Relaxed structures from a DFT study of the reaction NH3* + F* → NH2* + HF* on Mo(110) precovered with 7.1 F per nm²

They can include metastable forms and reference structures, such as a clean host or a free molecule. Learned potentials proposed many of the starting structures, and made any amorphous part.

A slab (F8Mo64), relaxed in rev-vdW-DF2 with the first 32 atoms held:
72
Lattice="10.9074 0 0 -3.6358 10.2836 0 0 0 22.5" pbc="T T F"
Mo 0 0 6
Mo 2.727 0 6
Mo 5.454 0 6
Mo 8.181 0 6
Mo -0.909 2.571 6
Mo 1.818 2.571 6
Mo 4.545 2.571 6
Mo 7.272 2.571 6
Mo -1.818 5.142 6
Mo 0.909 5.142 6
Mo 3.636 5.142 6
Mo 6.363 5.142 6
Mo -2.727 7.713 6
Mo 0 7.713 6
Mo 2.727 7.713 6
Mo 5.454 7.713 6
Mo 0.909 1.285 8.226
Mo 3.636 1.285 8.226
Mo 6.363 1.285 8.226
Mo 9.089 1.285 8.226
Mo 0 3.856 8.226
Mo 2.727 3.856 8.226
Mo 5.454 3.856 8.226
Mo 8.181 3.856 8.226
Mo -0.909 6.427 8.226
Mo 1.818 6.427 8.226
Mo 4.545 6.427 8.226
Mo 7.272 6.427 8.226
Mo -1.818 8.998 8.226
Mo 0.909 8.998 8.226
Mo 3.636 8.998 8.226
Mo 6.363 8.998 8.226
Mo -0.901 2.561 10.441
Mo 1.826 2.571 10.442
Mo 0.905 5.145 10.437
Mo 2.719 0.001 10.509
Mo 5.447 0.006 10.465
Mo 8.192 0 10.462
Mo 4.56 2.556 10.463
Mo 7.268 2.568 10.47
Mo 6.368 5.131 10.462
Mo 9.089 5.138 10.487
Mo 3.644 5.152 10.453
Mo -2.717 7.687 10.466
Mo -0.005 7.71 10.491
Mo 2.742 7.699 10.456
Mo 5.464 7.715 10.478
Mo -3.607 10.278 10.488
Mo 2.721 3.772 12.544
Mo 3.519 1.303 12.644
Mo 9.021 1.385 12.6
Mo 5.334 3.848 12.614
Mo 0.022 3.868 12.57
Mo 7.157 6.403 12.636
Mo 1.114 8.958 12.614
Mo 3.638 9.095 12.595
Mo 0.901 1.277 12.653
Mo 6.513 1.268 12.7
Mo 8.352 3.853 12.656
Mo 4.599 6.23 12.693
Mo -0.732 6.425 12.671
Mo 1.787 6.506 12.669
Mo -1.892 8.897 12.717
Mo 6.502 8.864 12.679
F 2.086 0.3 14.143
F 4.742 0.336 14.076
F 10.248 0.52 14.084
F 4.914 8.546 14.141
F 6.109 2.737 14.214
F 7.87 5.217 14.223
F 3.16 6.276 14.253
F -1.259 7.663 14.302
